Relaxed structures: Cc Cu2SiSe3(010) on P43212 Cu2S(100)

2 cells of Cu2SiSe3(010) on 2 of Cu2S(100), with [101] along [010]; the film is strained by +2.9% and +2.0% in the plane and −1.8% along its normal. The learned potential PET-MAD placed the film on the substrate, for up to three pairs of terminations. DFT then relaxed up to 6 Å on each side of the interface, with the rest of the substrate held and the rest of the film rigid, and the same atoms of each slab alone.

The interface (128 Cu, 48 S, 48 Se and 16 Si atoms), relaxed in r2SCAN+rVV10:
240
Lattice="7.9366 0 0 0 11.1164 0 0 0 60.48" pbc="T T F"
S 3.111 5.199 6.761
S 7.079 5.199 6.761
Cu 1.087 4.646 7.583
Cu 5.055 4.646 7.583
Cu 2.47 6.883 7.908
Cu 6.438 6.883 7.908
S 1.668 2.598 8.947
S 5.637 2.598 8.947
Cu 3.044 4.659 9.042
Cu 7.012 4.659 9.042
S 1.755 8.557 9.049
S 5.724 8.557 9.049
Cu 0.514 6.674 9.576
Cu 4.482 6.674 9.576
Cu 3.607 1.923 9.707
Cu 7.575 1.923 9.707
Cu 3.752 9.268 9.873
Cu 7.72 9.268 9.873
Cu 1.048 4.15 10.401
Cu 5.016 4.15 10.401
S 3.871 0.056 11.085
S 7.839 0.056 11.085
Cu 2.303 7.587 11.061
Cu 6.271 7.587 11.061
Cu 1.544 1.724 11.253
Cu 5.513 1.724 11.253
S 3.486 5.53 11.283
S 7.454 5.53 11.283
Cu 1.878 10.222 11.825
Cu 5.847 10.222 11.825
Cu 0.033 3.752 12.685
Cu 4.001 3.752 12.685
S 1.974 8.337 13.149
S 5.942 8.337 13.149
Cu 3.316 0.922 13.164
Cu 7.284 0.922 13.164
S 1.994 2.779 13.169
S 5.962 2.779 13.169
Cu 0.652 6.48 13.153
Cu 4.62 6.48 13.153
Cu 0.005 9.259 13.811
Cu 3.974 9.259 13.811
Cu 1.99 4.636 14.491
Cu 5.958 4.636 14.491
S 0.01 0 15.133
S 3.978 0 15.133
Cu 1.332 1.857 15.137
Cu 5.3 1.857 15.137
Cu 2.636 7.415 15.148
Cu 6.605 7.415 15.148
S 3.958 5.558 15.153
S 7.927 5.558 15.153
Cu 1.979 10.194 15.795
Cu 5.947 10.194 15.795
Cu 3.963 3.701 16.475
Cu 7.931 3.701 16.475
Cu 3.316 0.922 17.132
Cu 7.284 0.922 17.132
S 1.994 2.779 17.137
S 5.962 2.779 17.137
Cu 0.652 6.48 17.122
Cu 4.62 6.48 17.122
S 1.974 8.337 17.117
S 5.942 8.337 17.117
Cu 0.005 9.259 17.779
Cu 3.974 9.259 17.779
Cu 1.99 4.636 18.459
Cu 5.958 4.636 18.459
S 0.01 0 19.101
S 3.978 0 19.101
Cu 1.332 1.857 19.106
Cu 5.3 1.857 19.106
S 3.958 5.558 19.121
S 7.927 5.558 19.121
Cu 2.636 7.415 19.117
Cu 6.605 7.415 19.117
Cu 1.979 10.194 19.763
Cu 5.947 10.194 19.763
Cu 3.963 3.701 20.443
Cu 7.931 3.701 20.443
Cu 3.316 0.922 21.101
Cu 7.284 0.922 21.101
S 1.994 2.779 21.105
S 5.962 2.779 21.105
Cu 0.652 6.48 21.09
Cu 4.62 6.48 21.09
S 1.974 8.337 21.085
S 5.942 8.337 21.085
Cu 0.005 9.259 21.748
Cu 3.974 9.259 21.748
Cu 1.99 4.636 22.427
Cu 5.958 4.636 22.427
S 0.01 0 23.07
S 3.978 0 23.07
Cu 1.332 1.857 23.074
Cu 5.3 1.857 23.074
S 3.958 5.558 23.089
S 7.927 5.558 23.089
Cu 2.636 7.415 23.085
Cu 6.605 7.415 23.085
Cu 1.979 10.194 23.732
Cu 5.947 10.194 23.732
Cu 3.963 3.701 24.411
Cu 7.931 3.701 24.411
Cu 3.316 0.922 25.069
Cu 7.284 0.922 25.069
S 1.994 2.779 25.073
S 5.962 2.779 25.073
Cu 0.652 6.48 25.058
Cu 4.62 6.48 25.058
S 1.974 8.337 25.054
S 5.942 8.337 25.054
Cu 3.94 9.317 25.614
Cu 7.915 9.059 25.998
Cu 1.993 4.62 26.484
Cu 5.609 4.557 26.517
Cu 2.877 7.304 26.85
S 7.744 5.435 26.869
Cu 6.181 7.27 27.006
S 0.008 11.114 27.023
S 4.338 11.061 27.001
Cu 1.598 1.8 27.102
Cu 5.591 1.869 27.154
Cu 2.142 10.407 27.316
S 3.841 5.431 27.532
Cu 6.079 9.776 27.916
Cu 0.602 7.114 28.06
Cu 0.285 3.81 28.275
Cu 4.158 3.438 28.713
Cu 3.386 0.971 28.777
S 2.067 8.578 28.768
Cu 7.167 0.801 29.032
S 6.284 2.926 29.032
S 2.059 2.844 29.103
Cu 4.173 8.081 29.132
S 6.37 7.896 29.16
Cu 3.771 5.739 29.874
Cu 1.486 1.211 30.471
Cu 5.08 1.732 30.485
Cu 0.269 7.912 30.487
Cu 5.654 9.618 30.563
S 3.856 10.949 30.709
Cu 1.874 9.846 30.822
S 7.709 10.864 30.958
Si 3.698 6.5 32.037
Se 1.763 7.93 32.385
Se 5.44 8.044 32.487
Cu 3.619 1.084 32.612
Se 1.521 2.368 32.671
Se 5.756 2.392 32.667
Si 7.599 1.029 32.765
Cu 7.538 7.028 32.801
Se 3.606 5.277 34.076
Se 7.55 5.269 34.444
Cu 1.579 9.308 34.38
Cu 1.649 3.991 34.457
Cu 5.526 3.967 34.483
Cu 5.525 9.346 34.482
Se 7.554 10.65 34.472
Se 3.558 10.708 34.502
Cu 3.497 6.418 36.169
Si 3.708 0.992 36.287
Cu 7.504 1.046 36.308
Se 1.658 2.367 36.326
Se 5.512 2.398 36.318
Si 7.697 6.563 36.308
Se 1.591 7.91 36.331
Se 5.622 7.834 36.373
Si 1.729 3.763 38.236
Se 7.616 5.096 38.186
Se 3.511 5.17 38.241
Si 5.697 9.321 38.236
Se 3.647 10.654 38.186
Se 7.479 10.728 38.241
Cu 5.482 3.772 38.254
Cu 1.514 9.33 38.254
Cu 3.569 1.046 40.091
Se 1.596 2.416 40.056
Cu 7.537 6.604 40.091
Se 5.565 7.975 40.056
Cu 7.541 1.045 40.184
Se 5.564 2.416 40.22
Cu 3.573 6.603 40.184
Se 1.596 7.974 40.22
Cu 1.519 3.773 42.021
Si 5.702 3.765 42.039
Se 7.484 5.171 42.032
Si 1.734 9.323 42.039
Cu 5.487 9.332 42.021
Se 3.516 10.729 42.032
Se 3.647 5.094 42.087
Se 7.615 10.652 42.087
Se 5.631 2.317 43.923
Se 1.663 7.875 43.923
Cu 3.498 0.993 43.992
Si 7.682 0.984 43.973
Se 1.526 2.39 43.979
Si 3.713 6.542 43.973
Cu 7.466 6.551 43.992
Se 5.495 7.949 43.979
Cu 5.553 3.825 45.828
Se 3.58 5.196 45.793
Cu 1.585 9.383 45.828
Se 7.549 10.754 45.793
Cu 1.589 3.824 45.921
Cu 5.557 9.382 45.921
Se 7.549 5.195 45.957
Se 3.58 10.753 45.957
Si 3.718 0.986 47.776
Cu 7.471 0.994 47.758
Se 1.663 2.315 47.824
Se 5.5 2.392 47.77
Si 7.687 6.544 47.776
Cu 3.503 6.552 47.758
Se 5.631 7.873 47.824
Se 1.532 7.95 47.77
Si 1.723 3.744 49.721
Se 7.623 5.091 49.655
Se 3.511 5.152 49.687
Si 5.691 9.302 49.721
Se 3.654 10.65 49.655
Se 7.48 10.71 49.687
Cu 5.475 3.748 49.784
Cu 1.506 9.306 49.784
Se 1.586 2.394 51.519
Se 5.555 7.953 51.519
Cu 3.583 1.004 51.617
Cu 7.552 6.562 51.617
Cu 7.565 0.9 51.719
Se 5.604 2.362 51.738
Cu 3.597 6.459 51.719
Se 1.636 7.92 51.738
Cu 1.661 4.346 52.87
Cu 5.63 9.904 52.87
Si 5.58 4.236 52.954
Si 1.612 9.795 52.954
Se 7.467 5.209 53.627
Se 3.499 10.767 53.627
Se 3.72 5.17 53.754
Se 7.689 10.728 53.754

The strained slab of Cc Cu2SiSe3(010) alone (32 Cu, 48 Se and 16 Si atoms), relaxed in r2SCAN+rVV10:
96
Lattice="7.9366 0 0 0 11.1164 0 0 0 34.56" pbc="T T F"
Se 5.721 2.401 6.548
Se 1.753 7.959 6.548
Se 1.544 2.441 6.662
Se 5.513 8 6.662
Si 7.587 1.486 7.388
Cu 3.655 1.562 7.379
Si 3.619 7.044 7.387
Cu 7.624 7.121 7.379
Cu 5.626 3.699 8.564
Se 3.644 5.125 8.553
Cu 1.657 9.258 8.564
Se 7.612 10.683 8.553
Cu 1.604 3.808 8.654
Cu 5.572 9.367 8.654
Se 7.559 5.191 8.765
Se 3.591 10.749 8.765
Cu 7.488 0.978 10.488
Cu 3.519 6.536 10.488
Si 3.736 0.976 10.576
Se 1.688 2.318 10.627
Se 5.527 2.384 10.597
Si 7.705 6.534 10.576
Se 1.559 7.942 10.597
Se 5.657 7.876 10.627
Si 1.741 3.771 12.513
Cu 5.494 3.78 12.532
Se 7.627 5.104 12.463
Se 3.522 5.177 12.519
Cu 1.525 9.338 12.532
Si 5.709 9.329 12.513
Se 3.659 10.662 12.463
Se 7.49 10.735 12.519
Se 1.608 2.424 14.333
Se 5.576 7.982 14.333
Cu 3.58 1.053 14.369
Cu 7.549 6.612 14.369
Cu 7.553 1.052 14.461
Se 5.576 2.424 14.497
Cu 3.584 6.611 14.461
Se 1.608 7.982 14.497
Cu 1.53 3.781 16.299
Si 5.714 3.772 16.316
Se 7.495 5.179 16.31
Si 1.746 9.331 16.316
Cu 5.498 9.339 16.299
Se 3.527 10.737 16.31
Se 3.658 5.101 16.364
Se 7.627 10.66 16.364
Se 5.643 2.324 18.201
Se 1.675 7.883 18.201
Cu 3.51 1.001 18.269
Si 7.693 0.992 18.251
Se 1.538 2.398 18.256
Si 3.725 6.55 18.251
Cu 7.478 6.559 18.269
Se 5.506 7.956 18.256
Cu 5.564 3.832 20.106
Se 3.592 5.203 20.071
Cu 1.596 9.391 20.106
Se 7.56 10.761 20.071
Cu 1.6 3.831 20.199
Se 7.56 5.203 20.235
Cu 5.569 9.39 20.199
Se 3.592 10.761 20.235
Cu 7.482 1.002 22.036
Se 5.511 2.4 22.047
Cu 3.514 6.56 22.036
Se 1.543 7.958 22.047
Si 3.73 0.993 22.054
Se 1.674 2.322 22.102
Si 7.698 6.551 22.054
Se 5.642 7.88 22.102
Se 7.634 5.099 23.933
Se 3.666 10.657 23.933
Si 1.734 3.751 23.999
Se 3.523 5.159 23.965
Si 5.703 9.309 23.999
Se 7.491 10.717 23.965
Cu 5.486 3.756 24.061
Cu 1.518 9.314 24.061
Se 1.598 2.402 25.797
Se 5.566 7.96 25.797
Cu 3.595 1.012 25.894
Cu 7.563 6.57 25.894
Cu 7.576 0.908 25.997
Se 5.615 2.369 26.015
Cu 3.608 6.466 25.997
Se 1.647 7.927 26.015
Cu 1.673 4.353 27.148
Cu 5.641 9.911 27.148
Si 5.592 4.244 27.231
Si 1.624 9.802 27.231
Se 7.478 5.216 27.904
Se 3.51 10.775 27.904
Se 3.732 5.178 28.031
Se 7.7 10.736 28.031
